Relaxed structures: I4/mmm In(001) on Pm-3m TmMg(110)

11 cells of In(001) on 6 of TmMg(110), with [210] along [001]; the film is strained by +2.2% and −3.6% in the plane and +2.0% along its normal. The learned potential PET-MAD placed the film on the substrate, for up to three pairs of terminations. DFT then relaxed up to 6 Å on each side of the interface, with the rest of the substrate held and the rest of the film rigid, and the same atoms of each slab alone.

The interface (In55Mg30Tm30), relaxed in r2SCAN+rVV10:
115
Lattice="-7.4722 0 0 -3.7361 -15.8509 0 0 0 35.84" pbc="T T F"
Mg -9.342 -13.219 6.505
Mg -5.606 -13.219 6.505
Mg -9.342 -7.935 6.505
Mg -5.606 -7.935 6.505
Mg -5.606 -2.652 6.505
Mg -1.869 -2.652 6.505
Tm -7.473 -10.578 6.655
Tm -3.737 -10.578 6.655
Tm -7.473 -5.294 6.655
Tm -3.737 -5.294 6.655
Tm -7.473 -0.01 6.655
Tm -3.737 -0.01 6.655
Tm -7.477 -13.211 9.198
Tm -3.741 -13.211 9.198
Tm -7.477 -7.927 9.198
Tm -3.741 -7.927 9.198
Tm -7.477 -2.643 9.198
Tm -3.741 -2.643 9.198
Mg -9.34 -10.567 9.28
Mg -5.604 -10.567 9.28
Mg -5.604 -5.284 9.28
Mg -1.868 -5.284 9.28
Mg -5.604 0 9.28
Mg -1.868 0 9.28
Mg -9.34 -13.209 11.936
Mg -5.604 -13.209 11.936
Tm -7.472 -10.567 11.936
Tm -3.736 -10.567 11.936
Mg -5.604 -7.925 11.936
Mg -1.868 -7.925 11.936
Tm -7.472 -5.284 11.936
Tm -3.736 -5.284 11.936
Mg -5.604 -2.642 11.936
Mg -1.868 -2.642 11.936
Tm -3.736 0 11.936
Tm 0 0 11.936
Mg -5.659 -15.836 14.549
Mg -9.303 -10.529 14.546
Mg -9.278 -15.837 14.566
Tm -3.732 -13.188 14.611
Mg -5.651 -10.549 14.56
Tm -7.445 -7.899 14.564
Tm -3.75 -7.894 14.557
Mg -5.637 -5.26 14.579
Mg -1.834 -5.275 14.585
Tm -3.743 -2.651 14.588
Tm -7.477 -2.62 14.595
Tm -7.479 -13.182 14.652
Tm -7.474 -0.115 17.042
Tm -3.74 -10.355 17.052
Mg -9.159 -7.872 17.148
Tm -3.734 -5.414 17.137
Mg -2.079 -2.626 17.247
Tm -7.42 -15.65 17.283
Mg -9.612 -13.177 17.34
Mg -5.34 -13.134 17.325
Tm -7.525 -10.67 17.255
Mg -5.824 -7.89 17.269
Tm -7.475 -5.096 17.264
Mg -5.363 -2.604 17.294
In -7.464 -13.119 19.442
In -3.705 -7.915 19.422
In -7.44 -2.456 19.452
In -9.523 -15.523 19.606
In -5.481 -10.605 19.619
In -5.217 -15.271 19.665
In -9.696 -10.92 19.692
In -5.475 -5.122 19.667
In -7.747 -8.168 19.789
In -2.01 -5.047 19.767
In -3.507 -1.974 19.901
In -7.239 -5.819 22.012
In -10.633 -14.295 22.081
In -5.671 -8.622 22.107
In -4.399 -11.549 22.182
In -2.717 -7.106 22.169
In -4.156 -4.196 22.2
In -1.145 -2.908 22.17
In -5.617 -1.361 22.184
In -7.559 -12.913 22.319
In -6.119 -15.82 22.393
In -8.89 -9.986 22.359
In -8.358 -15.094 24.609
In -5.301 -13.653 24.609
In -9.717 -12.212 24.609
In -6.66 -10.771 24.609
In -3.603 -9.33 24.609
In -8.018 -7.889 24.609
In -4.962 -6.448 24.609
In -1.905 -5.007 24.609
In -6.32 -3.566 24.609
In -3.263 -2.125 24.609
In -0.207 -0.684 24.609
In -6.15 -15.822 26.979
In -10.565 -14.381 26.979
In -7.509 -12.94 26.979
In -4.452 -11.499 26.979
In -8.867 -10.058 26.979
In -5.81 -8.617 26.979
In -2.754 -7.176 26.979
In -7.169 -5.735 26.979
In -4.112 -4.294 26.979
In -1.055 -2.853 26.979
In -5.471 -1.412 26.979
In -8.357 -15.096 29.366
In -5.3 -13.655 29.366
In -9.716 -12.214 29.366
In -6.659 -10.773 29.366
In -3.602 -9.332 29.366
In -8.018 -7.891 29.366
In -4.961 -6.45 29.366
In -1.904 -5.009 29.366
In -6.319 -3.568 29.366
In -3.263 -2.127 29.366
In -0.206 -0.686 29.366

The strained slab of I4/mmm In(001) alone (In55), relaxed in r2SCAN+rVV10:
55
Lattice="-7.4722 0 0 -3.7361 -15.8509 0 0 0 23.04" pbc="T T F"
In -8.363 -15.044 6.699
In -5.306 -13.603 6.699
In -9.721 -12.162 6.699
In -6.665 -10.721 6.699
In -3.608 -9.28 6.699
In -8.023 -7.839 6.699
In -4.966 -6.398 6.699
In -1.909 -4.957 6.699
In -6.325 -3.516 6.699
In -3.268 -2.075 6.699
In -0.211 -0.634 6.699
In -6.155 -15.767 9.114
In -10.57 -14.326 9.114
In -7.514 -12.885 9.114
In -4.457 -11.444 9.114
In -8.872 -10.003 9.114
In -5.815 -8.562 9.114
In -2.758 -7.121 9.114
In -7.174 -5.68 9.114
In -4.117 -4.239 9.114
In -1.06 -2.798 9.114
In -5.476 -1.357 9.114
In -8.362 -15.045 11.52
In -5.305 -13.604 11.52
In -9.72 -12.163 11.52
In -6.663 -10.722 11.52
In -3.607 -9.281 11.52
In -8.022 -7.84 11.52
In -4.965 -6.399 11.52
In -1.908 -4.958 11.52
In -6.324 -3.517 11.52
In -3.267 -2.076 11.52
In -0.21 -0.635 11.52
In -6.154 -15.772 13.89
In -10.569 -14.331 13.89
In -7.512 -12.89 13.89
In -4.455 -11.449 13.89
In -8.871 -10.008 13.89
In -5.814 -8.567 13.89
In -2.757 -7.126 13.89
In -7.172 -5.685 13.89
In -4.116 -4.244 13.89
In -1.059 -2.803 13.89
In -5.474 -1.362 13.89
In -8.361 -15.047 16.276
In -5.304 -13.606 16.276
In -9.719 -12.165 16.276
In -6.662 -10.724 16.276
In -3.606 -9.283 16.276
In -8.021 -7.842 16.276
In -4.964 -6.401 16.276
In -1.908 -4.96 16.276
In -6.323 -3.519 16.276
In -3.266 -2.078 16.276
In -0.209 -0.637 16.276
